Relaxed surfaces of ZrPtPd2 (Cmcm)

Miller indices refer to the conventional cell with roughly a = 5.6 Å, b = 9.8 Å, c = 4.6 Å. A slab's termination, or an adsorbate's site, needn't be the most stable one. Unless it was free, the lattice is the bulk crystal's, which may come from another functional.

A (001) slab (12 Pd, 6 Pt and 6 Zr atoms), relaxed in r2SCAN:
24
Lattice="5.636 0 0 2.818 4.9163 0 0 0 26.6287" pbc="T T F"
Pd 1.431 0.782 7.512
Pd 4.205 0.782 7.512
Pt 2.818 3.197 7.542
Zr 5.636 3.24 7.675
Pt 5.636 1.635 9.849
Zr 2.818 1.666 9.769
Pd 4.213 4.132 9.849
Pd 7.059 4.132 9.849
Pd 1.394 0.787 12.158
Pd 4.242 0.787 12.158
Zr 5.636 3.247 12.156
Pt 2.818 3.283 12.156
Pt 5.636 1.633 14.473
Zr 2.818 1.67 14.473
Pd 4.212 4.129 14.471
Pd 7.06 4.129 14.471
Pd 1.395 0.785 16.78
Pd 4.241 0.785 16.78
Pt 2.818 3.281 16.779
Zr 5.636 3.25 16.859
Zr 2.818 1.676 18.954
Pt 5.636 1.719 19.087
Pd 4.249 4.135 19.117
Pd 7.023 4.135 19.117

A (110) slab (12 Pd, 6 Pt and 6 Zr atoms), relaxed in r2SCAN:
24
Lattice="4.6515 0 0 0 5.6667 0 0 0 28.0449" pbc="T T F"
Pd 3.489 1.428 7.524
Pt 3.489 4.253 7.567
Pd 1.163 0.053 8.204
Zr 1.163 2.894 8.386
Zr 3.489 5.614 9.889
Pd 3.489 2.771 10.018
Pd 1.163 1.418 10.754
Pt 1.163 4.223 10.766
Pt 3.489 1.379 12.398
Pd 3.489 4.184 12.397
Pd 1.163 2.819 13.172
Zr 1.163 5.658 13.207
Zr 3.489 2.75 14.838
Pd 3.489 5.589 14.873
Pt 1.163 1.362 15.647
Pd 1.163 4.224 15.647
Pd 3.489 1.323 17.29
Pt 3.489 4.185 17.279
Pd 1.163 5.637 18.027
Zr 1.163 2.794 18.156
Zr 3.489 5.514 19.658
Pd 3.489 2.689 19.841
Pd 1.163 1.313 20.521
Pt 1.163 4.156 20.478

A (010) slab (12 Pd, 6 Pt and 6 Zr atoms), relaxed in r2SCAN:
24
Lattice="4.6515 0 0 0 5.636 0 0 0 28.1804" pbc="T T F"
Pd 1.163 1.402 7.564
Pd 1.163 4.234 7.564
Pt 3.489 0 8.252
Zr 3.489 2.818 8.457
Zr 1.163 0 9.899
Pt 1.163 2.818 10.017
Pd 3.489 1.421 10.858
Pd 3.489 4.215 10.858
Pd 1.163 1.421 12.414
Pd 1.163 4.215 12.414
Zr 3.489 0 13.313
Pt 3.489 2.818 13.275
Pt 1.163 0 14.905
Zr 1.163 2.818 14.868
Pd 3.489 1.397 15.766
Pd 3.489 4.239 15.766
Pd 1.163 1.397 17.322
Pd 1.163 4.239 17.322
Pt 3.489 0 18.163
Zr 3.489 2.818 18.282
Zr 1.163 0 19.723
Pt 1.163 2.818 19.928
Pd 3.489 1.416 20.616
Pd 3.489 4.22 20.616

A (041) slab (20 Pd, 10 Pt and 10 Zr atoms), relaxed in r2SCAN:
40
Lattice="5.636 0 0 2.818 10.5221 0 0 0 24.0657" pbc="T T F"
Pd 1.417 2.835 7.556
Pd 4.219 2.835 7.556
Pt 2.818 8.159 7.558
Zr 5.636 8.241 7.66
Pd 4.208 5.753 7.821
Pd 7.064 5.753 7.821
Pt 2.818 0.406 7.921
Zr 5.636 0.381 7.909
Pt 2.818 4.067 9.636
Zr 5.636 4.09 9.611
Pd 4.241 9.364 9.764
Pd 7.031 9.364 9.764
Pd 1.415 1.61 10.019
Pd 4.221 1.61 10.019
Zr 2.818 6.856 9.98
Pt 5.636 6.937 10.053
Pd 4.241 5.257 11.85
Pd 7.031 5.257 11.85
Zr 2.818 10.515 11.915
Pt 5.636 10.498 11.895
Zr 2.818 2.785 12.151
Pt 5.636 2.802 12.171
Pd 4.241 8.044 12.216
Pd 7.031 8.044 12.216
Pd 1.403 1.169 14.047
Pd 4.233 1.169 14.047
Pt 5.636 6.364 14.013
Zr 2.818 6.445 14.086
Pd 1.395 3.937 14.302
Pd 4.241 3.937 14.302
Pt 2.818 9.234 14.43
Zr 5.636 9.21 14.455
Pt 5.636 2.373 16.144
Zr 2.818 2.398 16.157
Pd 4.208 7.548 16.244
Pd 7.064 7.548 16.244
Zr 5.636 5.06 16.405
Pt 2.818 5.142 16.508
Pd 4.219 10.466 16.509
Pd 7.053 10.466 16.509
